Relaxed point defects in Ba2ZrO4 (I4/mmm)

Each is one defect in a periodic cell, named by the atoms that it adds and removes. Nearby atoms may have rearranged, and its site needn't be the most stable one. Unless it was free, the lattice is the bulk crystal's, which may come from another functional.

One interstitial P atom (Ba18O36PZr9, charge -2, atomic moments summing to 0.6 μB), loosely relaxed in r2SCAN:
64
Lattice="-6.2947 -6.2947 -6.7371 -6.2947 6.2947 -6.7371 6.2947 -6.2947 -6.7371" pbc="T T T"
O -6.259 -6.225 -18.115
O -4.167 -4.173 -15.753
O -4.151 -8.434 -15.66
O -8.403 -4.178 -15.664
Ba -6.268 -6.273 -15.499
Ba -2.034 -6.249 -15.501
Ba -10.445 -2.077 -15.512
Ba -6.269 -2.081 -15.5
Ba -2.035 -2.114 -15.5
O -4.149 -6.306 -13.663
O -4.147 -2.055 -13.663
Zr -4.129 -8.383 -13.564
O -6.295 -4.178 -13.63
Zr -4.163 -4.181 -13.632
O -2.013 -4.19 -13.642
O -2.05 -8.389 -13.499
Zr -8.351 -4.179 -13.521
O -8.34 -2.081 -13.49
Zr -12.556 -0.023 -13.49
O -10.439 -0.02 -13.469
O 0.064 -6.26 -13.401
O 0.059 -2.103 -13.402
Ba -2.063 -10.477 -11.55
Ba -2.049 -6.296 -11.511
Ba -10.447 -2.124 -11.527
Ba -2.05 -2.068 -11.509
Ba -6.279 -1.982 -11.49
O -4.158 -8.4 -11.425
O 0.034 -8.433 -11.377
O 0.063 -4.183 -11.386
O -8.357 0.032 -11.382
O -4.158 0.038 -11.425
P -4.248 -4.173 -11.158
O -5.796 -4.182 -10.335
O 2.142 -6.223 -8.923
Ba -8.164 -4.18 -8.878
O -6.222 2.112 -8.925
O -1.994 -6.33 -8.836
Ba 0.05 -4.18 -8.772
O -1.985 -2.029 -8.834
O -6.327 -1.776 -8.796
Ba -4.149 0.011 -8.774
Ba -4.098 -4.18 -8.389
O -4.164 2.116 -6.879
Zr 2.165 -6.274 -6.827
O 4.245 -6.269 -6.763
O 0.06 -6.246 -6.782
O -6.27 -4.181 -6.811
O 2.161 -4.181 -6.794
O 0.061 -2.116 -6.78
Zr -6.26 -2.044 -6.752
O -2.043 0.016 -6.754
Zr -6.253 2.113 -6.775
Zr -2.024 -6.294 -6.744
O -1.99 -4.18 -6.704
Zr -2.022 -2.066 -6.742
O -4.143 -2.048 -6.731
Ba -4.164 -4.182 -4.788
Ba 0.096 -4.182 -4.802
Ba 0.019 -0.085 -4.752
Ba -4.149 0.059 -4.789
O -2.322 2.116 -4.714
O -2.063 -2.096 -4.644
O -0.028 -0.291 -2.06

One interstitial P atom (Ba18O36PZr9, atomic moments summing to 0.6 μB), loosely relaxed in r2SCAN:
64
Lattice="-6.2947 -6.2947 -6.7371 -6.2947 6.2947 -6.7371 6.2947 -6.2947 -6.7371" pbc="T T T"
O -6.303 -6.255 -18.129
O -4.171 -4.192 -15.794
O -4.167 -8.421 -15.639
O -8.376 -4.176 -15.639
Ba -2.012 -6.298 -15.494
Ba -10.446 -2.073 -15.491
Ba -2.009 -2.06 -15.496
Ba -6.305 -2.032 -15.514
Zr -4.177 -4.178 -13.802
O -4.167 -2.088 -13.653
O -4.168 -6.269 -13.626
O -6.251 -4.178 -13.564
Zr -4.136 -8.38 -13.543
O -2.054 -8.397 -13.506
Zr -8.353 -4.181 -13.522
O -8.341 -2.085 -13.502
O -10.443 0.003 -13.459
O -2.119 -4.179 -13.422
Ba -2.06 -10.477 -11.546
Ba -1.965 -6.39 -11.519
Ba -10.445 -2.119 -11.522
Ba -1.959 -1.975 -11.52
Ba -6.323 -1.945 -11.534
O -0.006 -8.402 -11.393
O -4.164 -8.343 -11.412
O 0.088 -4.18 -11.384
O -8.324 -0.017 -11.38
O -4.163 -0.025 -11.417
P -4.128 -4.176 -11.186
O -5.555 -4.179 -10.428
O 2.132 -6.218 -8.907
O -6.358 2.116 -8.87
O -2.028 -6.325 -8.843
Ba -8.236 -4.18 -8.828
Ba 0.058 -4.18 -8.76
O -2.027 -2.041 -8.845
O -6.315 -1.844 -8.836
Ba -4.152 0.01 -8.757
Ba -0.005 -0.032 -8.775
Ba -4.05 -4.185 -8.383
O -4.182 2.114 -6.858
Zr -6.259 -6.304 -6.775
O 0.053 -6.257 -6.779
Zr 2.159 -6.275 -6.813
O 4.241 -6.26 -6.771
O -6.255 -4.181 -6.814
O 2.148 -4.18 -6.762
Zr -6.258 -2.057 -6.777
O 0.052 -2.106 -6.774
O -2.044 0.018 -6.768
Zr -6.267 2.114 -6.753
Zr -2.028 -6.296 -6.744
O -1.995 -4.181 -6.677
O -4.148 -2.07 -6.727
Zr -2.029 -2.066 -6.746
O -6.254 0.031 -6.696
O -6.252 4.198 -6.698
Ba -4.165 -4.18 -4.821
Ba 0.076 -4.185 -4.792
Ba -0.028 -0.123 -4.797
Ba -4.15 0.05 -4.787
O -2.258 2.111 -4.703
O -2.035 -2.05 -4.643
O -0.023 -0.219 -2.098

One interstitial P atom (Ba18O36PZr9, charge +2, atomic moments summing to 0.7 μB), loosely relaxed in r2SCAN:
64
Lattice="-6.2947 -6.2947 -6.7371 -6.2947 6.2947 -6.7371 6.2947 -6.2947 -6.7371" pbc="T T T"
O -6.237 -6.168 -18.131
O -4.213 -8.307 -15.611
O -8.34 -4.19 -15.616
O -4.001 -4.202 -15.6
Ba -2.056 -6.348 -15.486
Ba -6.315 -2.072 -15.459
Ba -2.059 -2.047 -15.489
Zr -4.288 -4.198 -13.666
O -2.087 -8.508 -13.551
O -6.265 -4.201 -13.515
O -8.393 -2.118 -13.467
O -4.158 -2.127 -13.466
O -10.479 -0.007 -13.48
Zr -8.384 -0.017 -13.464
O -6.292 -0.021 -13.492
O -4.142 -6.264 -13.445
O -0.067 -6.306 -13.423
Zr 0.045 -4.199 -13.378
O -0.056 -2.088 -13.432
O -2.199 -4.176 -12.838
Ba -10.47 -2.086 -11.484
Ba -6.314 -2.051 -11.512
O 0.073 -8.526 -11.392
Ba -2.011 -6.964 -11.366
O -8.361 -4.191 -11.408
Ba -2.01 -1.465 -11.38
O -8.333 -0.042 -11.364
O -4.187 0.095 -11.396
O -4.216 -4.178 -11.335
P -2.626 -4.214 -11.281
O 0.259 -4.194 -11.346
O 2.077 -6.37 -8.878
O -6.223 -6.325 -8.889
O -6.226 -2.064 -8.886
O -2.092 -6.421 -8.82
Ba -0.09 -4.199 -8.792
Ba 4.181 -4.202 -8.781
O -2.088 -1.963 -8.823
Ba -4.219 0 -8.719
Ba -0.022 -0.031 -8.726
O -6.582 2.099 -8.721
Ba -4.219 4.191 -8.714
Ba -4.184 -4.196 -8.6
O 2.036 -4.197 -6.863
O -4.222 2.095 -6.852
Zr -6.262 -6.276 -6.812
Zr 2.07 -6.27 -6.814
O 4.207 -6.193 -6.817
O -6.237 -4.198 -6.847
O -2.106 -4.196 -6.753
Zr -6.262 -2.122 -6.811
O 0.005 -2.074 -6.756
Zr 2.072 -2.127 -6.811
Zr -2.122 2.097 -6.765
O -4.183 -2.09 -6.75
Zr -2.089 -2.082 -6.73
O -2.1 0.02 -6.731
Ba -4.204 -4.196 -4.773
Ba 4.193 -4.206 -4.808
Ba -0.018 -0.048 -4.776
Ba 0 -4.198 -4.738
O 2.097 -2.2 -4.656
Ba -4.176 -0.018 -4.747
O -2.039 -2.055 -4.629

One interstitial P atom (Ba18O36PZr9, charge +4, atomic moments summing to 0.7 μB), loosely relaxed in r2SCAN:
64
Lattice="-6.2947 -6.2947 -6.7371 -6.2947 6.2947 -6.7371 6.2947 -6.2947 -6.7371" pbc="T T T"
O -6.254 -6.262 -18.117
O -4.33 -4.171 -15.568
Ba -2.099 -6.4 -15.485
Ba -2.098 -2.023 -15.486
Ba -6.258 -2.148 -15.446
O -2.098 -4.241 -13.713
O -2.098 -8.503 -13.601
Zr -4.147 -4.212 -13.609
O -8.392 -2.021 -13.634
O -0.008 -10.511 -13.464
Zr -4.208 -0.019 -13.478
O -4.174 -6.3 -13.439
O -0.023 -6.299 -13.44
Zr -8.392 -4.191 -13.423
O -4.178 -2.14 -13.364
O -0.019 -2.139 -13.363
O -6.232 -4.208 -13.255
Zr -8.393 0.051 -13.335
Ba -2.098 -6.8 -11.704
Ba -10.456 -2.064 -11.496
Ba -6.328 -2.063 -11.496
Ba -2.098 -1.705 -11.491
O -0.025 -8.45 -11.378
O -8.394 -0.032 -11.378
O -4.238 0.031 -11.38
O -8.391 -4.014 -11.345
O -3.397 -4.348 -11.142
O -0.797 -4.348 -11.142
P -2.097 -4.366 -10.279
O -2.098 -5.606 -9.327
O -6.247 -2.09 -8.856
O 2.052 -2.09 -8.856
O 2.092 -6.324 -8.844
O -2.096 -1.972 -8.849
O -6.162 2.127 -8.832
O -2.097 2.098 -8.787
Ba 4.196 -4.238 -8.738
Ba -4.163 0.003 -8.706
Ba -0.033 0.004 -8.706
Ba -4.233 4.146 -8.708
Ba -4.443 -4.139 -8.565
Ba 0.248 -4.138 -8.564
O -4.16 -6.285 -6.859
O -0.037 -6.284 -6.859
Zr -6.344 2.084 -6.873
O 4.196 -6.277 -6.771
Zr -6.275 -2.121 -6.766
Zr 2.079 -2.121 -6.766
O -2.098 -4.192 -6.739
O 2.106 -4.216 -6.727
O -4.2 -2.127 -6.719
Zr -2.098 -2.108 -6.726
O 0.004 -2.126 -6.719
O -2.098 0.019 -6.675
Zr -6.284 6.276 -6.741
O -4.258 2.087 -6.519
Ba -4.165 -0.09 -4.752
Ba -0.031 -0.09 -4.752
Ba -4.26 -4.163 -4.729
Ba 0.064 -4.162 -4.729
Ba 4.197 -4.239 -4.746
O 2.123 -2.155 -4.64
O -2.095 -2.071 -4.632
O 0.005 -0.028 -2.107

One interstitial P atom (Ba48O96PZr24, charge -3), relaxed in r2SCAN:
169
Lattice="-12.5893 8.3929 0 -12.5893 -8.3929 0 0 8.3929 13.4742" pbc="T T T"
Zr -16.775 -4.195 0.014
O -14.682 -4.195 0.023
Zr -8.39 -4.195 0.006
O -20.959 -2.099 0.002
O -16.767 -2.106 0.012
Zr -20.948 0.013 0.021
Zr -8.359 -0.01 0.022
O -8.37 2.102 0.002
O -4.178 2.109 0.012
O -10.447 4.198 0.008
Zr -8.373 4.198 0.009
O -6.274 4.198 0.027
O -8.804 -4.194 1.998
Ba -18.864 -2.079 1.988
Ba -14.672 -2.11 1.966
Ba -10.493 -2.104 1.975
Ba -14.559 1.942 2.014
Ba -23.081 2.108 1.975
Ba -10.469 2.108 1.964
Ba -6.275 2.082 1.989
Ba -2.083 2.113 1.967
O -12.524 4.198 2.046
Ba -10.47 6.289 1.964
Ba -14.558 6.455 2.015
O -16.774 -4.195 2.137
O -12.555 -4.195 2.092
Ba -6.263 -2.201 2.132
O -21.023 -0.061 2.118
O -16.703 -0.045 2.097
O -12.512 -0.049 2.096
O -4.114 0.049 2.097
O -8.434 0.065 2.118
Ba -18.854 2.203 2.132
O -8.36 4.198 2.134
O -12.512 8.445 2.096
P -16.34 4.197 2.266
O -18.99 4.197 3.52
O -14.653 -2.11 4.617
O -10.501 -2.09 4.641
O -23.091 2.094 4.641
O -10.535 2.134 4.618
O -6.291 2.06 4.636
O -2.063 2.114 4.617
O -10.535 6.263 4.617
O -6.291 6.336 4.637
Ba -12.576 -4.195 4.749
O -14.562 1.947 4.696
Ba -21.036 4.198 4.706
Ba -12.679 4.198 4.705
O -14.561 6.449 4.696
Ba -16.78 0.01 4.756
Ba -12.571 -0.013 4.768
Ba -8.384 0.021 4.762
O -18.877 1.64 4.792
Ba -8.399 4.197 4.762
Ba -4.198 4.198 4.762
O -18.879 6.756 4.791
Ba -16.78 8.384 4.756
Ba -12.571 8.408 4.767
Ba -8.383 8.375 4.762
Ba -16.951 4.197 4.998
Zr -14.682 -2.097 6.735
O -12.589 -2.087 6.743
Zr -10.493 -2.095 6.748
O -10.502 0.01 6.732
Zr -10.5 2.111 6.729
O -8.398 2.113 6.717
O -4.193 2.098 6.728
O -10.502 4.198 6.739
O -6.297 4.198 6.689
O -2.088 4.198 6.709
Zr -10.5 6.285 6.729
O -8.398 6.283 6.716
O -4.193 6.298 6.728
O -10.501 8.386 6.732
Zr -14.682 10.493 6.735
O -12.589 10.483 6.744
Zr -10.493 10.491 6.748
O -14.686 -0.014 6.798
O -21 2.079 6.786
Zr -18.914 2.057 6.788
O -16.786 2.08 6.818
Zr -14.681 2.089 6.761
O -12.58 2.099 6.796
Zr -6.297 2.1 6.758
O -23.134 4.198 6.815
O -18.966 4.198 6.799
O -14.651 4.198 6.779
O -21.001 6.317 6.786
Zr -18.914 6.339 6.787
O -16.786 6.315 6.817
Zr -14.682 6.307 6.761
O -12.58 6.298 6.796
Zr -6.297 6.296 6.758
O -14.686 8.41 6.797
O -6.315 8.349 6.967
O -18.903 8.44 6.965
Ba -16.775 0.002 8.741
Ba -12.574 0.009 8.718
Ba -8.418 0.021 8.745
Ba -20.979 4.198 8.732
Ba -12.589 4.199 8.724
Ba -8.38 4.198 8.722
Ba -4.206 4.198 8.686
Ba -16.775 8.394 8.74
Ba -12.574 8.386 8.718
Ba -8.419 8.376 8.745
Ba -12.587 12.591 8.725
Ba -16.801 4.198 8.752
O -2.079 6.265 8.842
O -14.668 10.524 8.842
O -18.895 2.099 8.914
O -14.661 2.082 8.883
O -10.463 2.097 8.85
O -6.306 2.212 8.865
O -6.307 6.184 8.865
O -23.089 6.346 8.862
O -18.894 6.297 8.913
O -14.662 6.315 8.883
O -10.462 6.299 8.85
O -10.5 10.443 8.862
O -4.277 4.201 11.21
O -12.56 0.013 11.341
O -12.682 4.198 11.332
O -8.41 4.199 11.333
O -16.758 8.301 11.347
O -12.56 8.383 11.34
O -4.169 8.487 11.347
O -12.325 12.591 11.304
O -16.771 4.198 11.369
O -20.951 8.4 11.367
O -8.362 8.39 11.367
O -8.351 12.591 11.369
Ba -14.69 2.111 11.498
Ba -10.46 2.099 11.482
Ba -23.039 6.287 11.493
Ba -18.867 6.301 11.516
Ba -14.689 6.284 11.497
Ba -10.46 6.296 11.482
Ba -6.302 6.28 11.493
Ba -2.064 6.355 11.455
Ba -14.652 10.432 11.455
Ba -18.893 10.508 11.493
Ba -10.449 10.501 11.493
Ba -6.278 10.487 11.516
O -14.601 12.59 13.051
O -10.519 4.198 13.29
O -4.157 6.318 13.296
O -16.746 10.471 13.295
Zr -16.728 12.59 13.31
Zr -12.549 0.017 13.446
O -12.569 2.105 13.446
Zr -12.571 4.198 13.44
O -6.289 4.197 13.449
O -12.569 6.29 13.446
O -23.053 8.398 13.436
O -14.651 8.362 13.447
Zr -12.549 8.378 13.446
O -10.464 8.39 13.437
O -2.062 8.427 13.447
O -12.55 10.48 13.442
Zr -12.581 12.591 13.419
O -12.552 14.701 13.442
O -8.385 6.301 13.464
O -18.861 8.356 13.467
Zr -16.772 8.411 13.472
O -6.271 8.433 13.468
Zr -4.183 8.376 13.473
O -20.975 10.487 13.463
